Relaxed structures: F-43m GaP(100) on I-4 Cu2ZnSnS4(100)

4 cells of GaP(100) on 1 of Cu2ZnSnS4(100), with [010] along [010]; the film is strained by −0.7% and −0.9% in the plane and +0.8% along its normal. The learned potential PET-MAD placed the film on the substrate, for up to three pairs of terminations. DFT then relaxed up to 6 Å on each side of the interface, with the rest of the substrate held and the rest of the film rigid, and the same atoms of each slab alone.

The interface (18 Cu, 28 Ga, 28 P, 36 S, 9 Sn and 9 Zn atoms), relaxed in r2SCAN+rVV10:
128
Lattice="5.3958 0 0 0 10.7689 0 0 0 57.6" pbc="T T F"
S 1.429 9.623 6.806
S 3.938 6.584 6.87
Sn 2.661 8.156 8.119
Cu 0.255 10.191 8.512
Zn 5.148 5.97 8.57
Cu 2.686 2.675 9.337
S 1.24 1.166 9.663
S 4.138 4.163 9.715
S 1.423 6.748 9.813
S 4.058 9.38 9.794
Cu 2.729 5.372 11.09
Cu 0.019 8.05 11.074
Zn 2.709 10.719 11.088
Sn 0.029 2.676 11.179
S 4.102 6.687 12.39
S 1.262 9.462 12.428
S 1.463 4.11 12.524
S 3.975 1.28 12.553
Cu 0 0 13.816
Cu 2.698 2.692 13.816
Zn 0 5.385 13.816
Sn 2.698 8.077 13.816
S 1.393 1.3 15.087
S 3.968 4.085 15.121
S 1.305 6.684 15.244
S 4.125 9.469 15.209
Zn 2.698 0 16.514
Sn 0 2.692 16.514
Cu 2.698 5.385 16.514
Cu 0 8.077 16.514
S 4.091 6.684 17.785
S 1.27 9.469 17.819
S 4.003 1.3 17.942
S 1.428 4.085 17.907
Cu 0 0 19.212
Cu 2.698 2.692 19.212
Zn 0 5.385 19.212
Sn 2.698 8.077 19.212
S 1.393 1.3 20.483
S 3.968 4.085 20.517
S 1.305 6.684 20.64
S 4.125 9.469 20.605
Zn 2.698 0 21.91
Sn 0 2.692 21.91
Cu 2.698 5.385 21.91
Cu 0 8.077 21.91
S 4.091 6.684 23.18
S 1.27 9.469 23.215
S 4.003 1.3 23.337
S 1.428 4.085 23.303
Cu 0 0 24.608
Cu 2.698 2.692 24.608
Zn 0 5.385 24.608
Sn 2.698 8.077 24.608
S 1.39 1.303 25.88
S 3.961 4.089 25.905
S 1.306 6.682 26.039
S 4.13 9.47 25.997
Zn 2.712 0.012 27.297
Sn 5.391 2.705 27.303
Cu 2.691 5.377 27.308
Cu 0.004 8.078 27.297
S 4.096 6.685 28.562
S 1.282 9.465 28.608
S 4.01 1.302 28.735
S 1.438 4.072 28.704
Cu 0.047 0.04 30.028
Zn 5.312 5.285 29.998
Sn 2.791 8.154 29.979
Cu 2.691 2.682 30.058
P 4.006 3.969 31.313
S 1.352 1.359 31.379
S 1.308 6.69 31.431
P 4.183 9.6 31.399
Ga 2.674 0.049 32.745
Ga 5.379 2.721 32.697
Ga 2.807 5.264 32.769
Ga 5.336 8.135 32.803
P 4.06 1.362 34.109
P 1.345 4.032 34.112
P 4.04 6.726 34.127
P 1.359 9.437 34.12
Ga 5.387 0.013 35.484
Ga 2.708 2.7 35.48
Ga 0.014 5.379 35.486
Ga 2.701 8.088 35.495
P 1.355 1.353 36.852
P 4.052 4.045 36.86
P 1.352 6.736 36.855
P 4.052 9.43 36.861
Ga 2.703 0.007 38.227
Ga 0.005 2.699 38.227
Ga 2.703 5.391 38.227
Ga 0.005 8.084 38.227
P 4.052 1.353 39.596
P 1.354 4.045 39.596
P 4.052 6.737 39.596
P 1.354 9.43 39.596
Ga 0.005 0.007 40.965
Ga 2.703 2.699 40.965
Ga 0.005 5.391 40.965
Ga 2.703 8.084 40.965
P 1.354 1.353 42.334
P 4.052 4.045 42.334
P 1.354 6.737 42.334
P 4.052 9.43 42.334
Ga 2.703 0.007 43.703
Ga 0.005 2.699 43.703
Ga 2.703 5.391 43.703
Ga 0.005 8.084 43.703
P 1.353 4.045 45.05
P 1.353 9.429 45.05
P 4.05 1.355 45.079
P 4.05 6.74 45.079
Ga 2.684 2.72 46.436
Ga 0.023 5.375 46.428
Ga 2.684 8.105 46.436
Ga 0.023 10.759 46.428
P 1.353 1.349 47.82
P 4.053 4.05 47.82
P 1.353 6.734 47.82
P 4.053 9.434 47.82
Ga 3.027 0.329 49.122
Ga 5.082 2.379 49.114
Ga 3.027 5.714 49.122
Ga 5.082 7.763 49.114
P 4.019 1.398 50.815
P 4.019 6.782 50.815

The strained slab of F-43m GaP(100) alone (28 Ga and 28 P atoms), relaxed in r2SCAN+rVV10:
56
Lattice="5.3958 0 0 0 10.7689 0 0 0 33.6" pbc="T T F"
P 4.048 4.04 6.943
P 4.047 9.423 6.943
Ga 5.068 3.034 8.637
Ga 3.041 5.058 8.638
Ga 5.069 8.418 8.637
Ga 3.041 10.442 8.638
P 4.055 1.353 9.94
P 1.356 4.046 9.937
P 4.055 6.738 9.94
P 1.356 9.431 9.937
Ga 0.019 0.018 11.327
Ga 2.692 2.687 11.325
Ga 0.018 5.402 11.327
Ga 2.692 8.071 11.325
P 1.355 1.353 12.701
P 4.053 4.045 12.688
P 1.355 6.737 12.701
P 4.052 9.429 12.688
Ga 2.703 0.005 14.061
Ga 0.005 2.697 14.061
Ga 2.703 5.39 14.061
Ga 0.005 8.082 14.061
P 4.052 1.351 15.43
P 1.354 4.044 15.43
P 4.052 6.736 15.43
P 1.354 9.428 15.43
Ga 0.005 0.005 16.8
Ga 2.703 2.697 16.8
Ga 0.005 5.39 16.8
Ga 2.703 8.082 16.8
P 1.354 1.351 18.169
P 4.052 4.044 18.169
P 1.354 6.736 18.169
P 4.052 9.428 18.169
Ga 2.703 0.005 19.538
Ga 0.005 2.697 19.538
Ga 2.703 5.39 19.538
Ga 0.005 8.082 19.538
P 4.05 1.354 20.914
P 1.353 4.043 20.884
P 4.05 6.738 20.914
P 1.353 9.428 20.884
Ga 2.684 2.719 22.27
Ga 0.023 5.373 22.263
Ga 2.684 8.103 22.27
Ga 0.023 10.757 22.263
P 1.353 1.348 23.655
P 4.053 4.048 23.654
P 1.353 6.732 23.655
P 4.053 9.432 23.654
Ga 5.082 2.377 24.948
Ga 5.082 7.761 24.948
Ga 3.027 0.328 24.957
Ga 3.027 5.712 24.957
P 4.019 1.396 26.649
P 4.019 6.781 26.649

The interface (18 Cu, 28 Ga, 28 P, 36 S, 9 Sn and 9 Zn atoms), relaxed in r2SCAN+rVV10:
128
Lattice="5.3958 0 0 0 10.7689 0 0 0 57.6" pbc="T T F"
S 1.843 4.797 6.94
S 3.369 6.274 7.044
Sn 2.123 8.341 8.154
Zn 5.387 5.524 8.33
Cu 2.264 3.329 8.53
Cu 0.347 10.395 8.92
S 1.499 1.409 9.463
S 4.068 4.079 9.615
S 4.008 9.297 9.628
S 1.252 6.74 9.838
Cu 2.706 5.37 10.933
Zn 2.773 10.751 10.926
Sn 0.036 2.68 11.018
Cu 5.345 8.118 11.081
S 4.066 6.667 12.285
S 1.294 9.521 12.295
S 4.011 1.289 12.411
S 1.458 4.083 12.394
Cu 0 0 13.69
Cu 2.698 2.692 13.69
Zn 0 5.385 13.69
Sn 2.698 8.077 13.69
S 1.393 1.3 14.961
S 3.968 4.085 14.996
S 1.305 6.684 15.118
S 4.125 9.469 15.083
Zn 2.698 0 16.388
Sn 0 2.692 16.388
Cu 2.698 5.385 16.388
Cu 0 8.077 16.388
S 4.091 6.684 17.659
S 1.27 9.469 17.693
S 4.003 1.3 17.816
S 1.428 4.085 17.781
Cu 0 0 19.086
Cu 2.698 2.692 19.086
Zn 0 5.385 19.086
Sn 2.698 8.077 19.086
S 1.393 1.3 20.357
S 3.968 4.085 20.391
S 1.305 6.684 20.514
S 4.125 9.469 20.479
Zn 2.698 0 21.784
Sn 0 2.692 21.784
Cu 2.698 5.385 21.784
Cu 0 8.077 21.784
S 4.091 6.684 23.055
S 1.27 9.469 23.089
S 4.003 1.3 23.212
S 1.428 4.085 23.177
Cu 0 0 24.482
Cu 2.698 2.692 24.482
Zn 0 5.385 24.482
Sn 2.698 8.077 24.482
S 1.397 1.297 25.737
S 3.97 4.08 25.793
S 1.306 6.683 25.905
S 4.125 9.474 25.879
Zn 2.702 0.022 27.179
Sn 0.002 2.672 27.179
Cu 2.688 5.375 27.178
Cu 0.005 8.079 27.168
S 4.082 6.689 28.435
S 1.261 9.475 28.474
S 3.979 1.323 28.62
S 1.41 4.09 28.568
Sn 2.663 8.061 29.843
Cu 0.019 0.045 29.901
Cu 2.659 2.688 29.934
Zn 5.33 5.329 29.869
P 1.327 1.362 31.12
S 4.011 4.008 31.268
P 1.249 6.639 31.296
S 4.097 9.519 31.281
Ga 2.568 0.167 32.606
Ga 0.065 2.617 32.562
Ga 2.711 5.355 32.644
Ga 0.006 8.091 32.668
P 4.044 1.37 33.976
P 1.326 4.034 33.978
P 4.031 6.742 33.991
P 1.352 9.457 33.984
Ga 5.375 0.025 35.35
Ga 2.69 2.7 35.348
Ga 0.004 5.392 35.353
Ga 2.675 8.093 35.359
P 1.338 1.36 36.725
P 4.035 4.054 36.719
P 1.336 6.744 36.728
P 4.035 9.437 36.72
Ga 2.687 0.015 38.093
Ga 5.384 2.707 38.093
Ga 2.687 5.399 38.093
Ga 5.384 8.092 38.093
P 4.035 1.361 39.462
P 1.337 4.053 39.462
P 4.035 6.746 39.462
P 1.337 9.438 39.462
Ga 5.384 0.015 40.831
Ga 2.687 2.707 40.831
Ga 5.384 5.399 40.831
Ga 2.687 8.092 40.831
P 1.337 1.361 42.2
P 4.035 4.053 42.2
P 1.337 6.746 42.2
P 4.035 9.438 42.2
Ga 2.687 0.015 43.569
Ga 5.384 2.707 43.569
Ga 2.687 5.399 43.569
Ga 5.384 8.092 43.569
P 4.034 1.361 44.916
P 1.336 4.056 44.946
P 4.034 6.745 44.916
P 1.336 9.44 44.946
Ga 5.366 0.036 46.302
Ga 2.704 2.69 46.294
Ga 5.366 5.421 46.302
Ga 2.704 8.075 46.294
P 1.338 1.365 47.686
P 4.035 4.049 47.686
P 1.338 6.75 47.686
P 4.035 9.434 47.686
Ga 0.312 3.03 48.989
Ga 2.368 5.079 48.98
Ga 0.312 8.414 48.989
Ga 2.368 10.463 48.98
P 1.305 4.098 50.681
P 1.305 9.483 50.681

The interface (18 Cu, 28 Ga, 28 P, 36 S, 9 Sn and 9 Zn atoms), relaxed in r2SCAN+rVV10:
128
Lattice="5.3958 0 0 0 10.7689 0 0 0 57.6" pbc="T T F"
S 1.843 4.797 7.204
S 3.369 6.274 7.307
Sn 2.123 8.341 8.418
Zn 5.387 5.524 8.593
Cu 2.264 3.329 8.793
Cu 0.347 10.395 9.183
S 1.499 1.409 9.726
S 4.068 4.079 9.879
S 4.008 9.297 9.891
S 1.252 6.74 10.102
Cu 2.706 5.37 11.197
Zn 2.773 10.751 11.19
Sn 0.036 2.68 11.281
Cu 5.345 8.118 11.344
S 4.066 6.667 12.548
S 1.294 9.521 12.559
S 4.011 1.289 12.674
S 1.458 4.083 12.657
Cu 0 0 13.954
Cu 2.698 2.692 13.954
Zn 0 5.385 13.954
Sn 2.698 8.077 13.954
S 1.393 1.3 15.224
S 3.968 4.085 15.259
S 4.125 9.469 15.347
S 1.305 6.684 15.381
Zn 2.698 0 16.652
Sn 0 2.692 16.652
Cu 2.698 5.385 16.652
Cu 0 8.077 16.652
S 4.091 6.684 17.922
S 1.428 4.085 18.044
S 1.27 9.469 17.957
S 4.003 1.3 18.079
Cu 0 0 19.35
Cu 2.698 2.692 19.35
Zn 0 5.385 19.35
Sn 2.698 8.077 19.35
S 1.393 1.3 20.62
S 3.968 4.085 20.655
S 4.125 9.469 20.742
S 1.305 6.684 20.777
Zn 2.698 0 22.048
Sn 0 2.692 22.048
Cu 2.698 5.385 22.048
Cu 0 8.077 22.048
S 4.091 6.684 23.318
S 1.428 4.085 23.44
S 1.27 9.469 23.353
S 4.003 1.3 23.475
Cu 0 0 24.745
Cu 2.698 2.692 24.745
Zn 0 5.385 24.745
Sn 2.698 8.077 24.745
S 1.37 1.318 25.999
S 3.967 4.074 26.05
S 4.123 9.481 26.13
S 1.298 6.694 26.158
Cu 2.7 5.412 27.437
Zn 2.62 10.753 27.416
Sn 5.39 2.688 27.475
Cu 0.015 8.092 27.47
S 4.057 6.737 28.667
S 1.432 4.118 28.806
S 1.387 9.378 28.761
S 3.932 1.27 28.896
Cu 5.019 10.292 29.648
Cu 3.059 3.077 29.859
Zn 0.053 5.57 30.079
Sn 3.2 8.459 30.306
S 1.569 6.808 31.329
S 4.11 4.239 31.374
Ga 5.324 3.083 32.829
Ga 0.444 7.999 32.879
P 4.132 1.31 33.668
P 1.716 9.74 33.656
P 1.659 4.246 33.76
P 4.133 6.771 33.753
Ga 0.227 0.147 35.055
Ga 2.925 2.779 35.083
Ga 0.219 5.532 35.12
Ga 2.917 8.268 35.086
P 1.553 1.478 36.493
P 4.256 4.159 36.491
P 1.576 6.899 36.492
P 4.289 9.577 36.487
Ga 2.923 0.144 37.845
Ga 2.919 5.531 37.842
Ga 0.223 2.839 37.852
Ga 0.219 8.222 37.853
P 4.269 1.491 39.227
P 1.571 4.183 39.227
P 4.269 6.876 39.227
P 1.571 9.568 39.227
Ga 0.222 0.145 40.597
Ga 2.92 2.837 40.597
Ga 0.222 5.529 40.597
Ga 2.92 8.222 40.597
P 1.571 1.491 41.966
P 4.269 4.183 41.966
P 1.571 6.876 41.966
P 4.269 9.568 41.966
Ga 2.92 0.145 43.335
Ga 0.222 2.837 43.335
Ga 2.92 5.529 43.335
Ga 0.222 8.222 43.335
P 4.269 1.491 44.704
P 1.571 4.183 44.704
P 4.269 6.876 44.704
P 1.571 9.568 44.704
Ga 0.225 0.147 46.067
Ga 2.924 2.841 46.077
Ga 0.225 5.532 46.067
Ga 2.924 8.225 46.077
P 1.568 1.49 47.431
P 4.274 4.192 47.432
P 1.568 6.875 47.431
P 4.274 9.577 47.432
Ga 2.919 0.149 48.828
Ga 0.222 2.837 48.823
Ga 2.919 5.534 48.828
Ga 0.222 8.222 48.823
P 4.079 1.688 50.281
P 1.752 4.001 50.279
P 4.079 7.072 50.281
P 1.752 9.386 50.279
Ga 0.212 0.148 50.419
Ga 0.212 5.533 50.419

The strained slab of F-43m GaP(100) alone (28 Ga and 28 P atoms), relaxed in r2SCAN+rVV10:
56
Lattice="5.3958 0 0 0 10.7689 0 0 0 30.24" pbc="T T F"
Ga 0.223 2.837 6.602
Ga 0.224 8.221 6.602
P 4.082 1.303 6.804
P 1.759 4.371 6.803
P 4.083 6.687 6.804
P 1.76 9.755 6.803
Ga 0.223 0.144 8.262
Ga 2.92 2.837 8.261
Ga 0.223 5.529 8.263
Ga 2.921 8.221 8.262
P 1.571 1.491 9.649
P 4.27 4.182 9.65
P 1.571 6.876 9.65
P 4.27 9.567 9.649
Ga 2.92 0.143 11.015
Ga 0.222 2.836 11.017
Ga 2.92 5.528 11.015
Ga 0.222 8.22 11.017
P 4.269 1.49 12.385
P 1.571 4.182 12.385
P 4.269 6.874 12.385
P 1.571 9.566 12.385
Ga 0.222 0.143 13.754
Ga 2.92 2.836 13.754
Ga 0.222 5.528 13.754
Ga 2.92 8.22 13.754
P 1.571 1.49 15.123
P 4.269 4.182 15.123
P 1.571 6.874 15.123
P 4.269 9.566 15.123
Ga 2.92 0.143 16.492
Ga 0.222 2.836 16.492
Ga 2.92 5.528 16.492
Ga 0.222 8.22 16.492
P 4.269 1.49 17.862
P 1.571 4.182 17.862
P 4.269 6.874 17.862
P 1.571 9.566 17.862
Ga 0.225 0.145 19.225
Ga 2.924 2.839 19.234
Ga 0.225 5.53 19.225
Ga 2.924 8.223 19.234
P 1.568 1.489 20.589
P 4.274 4.191 20.59
P 1.568 6.873 20.589
P 4.274 9.575 20.59
Ga 2.919 0.147 21.985
Ga 0.222 2.836 21.981
Ga 2.919 5.532 21.985
Ga 0.222 8.22 21.981
P 4.079 1.686 23.439
P 1.752 4 23.437
P 4.079 7.071 23.439
P 1.752 9.384 23.437
Ga 0.212 0.147 23.577
Ga 0.212 5.531 23.577
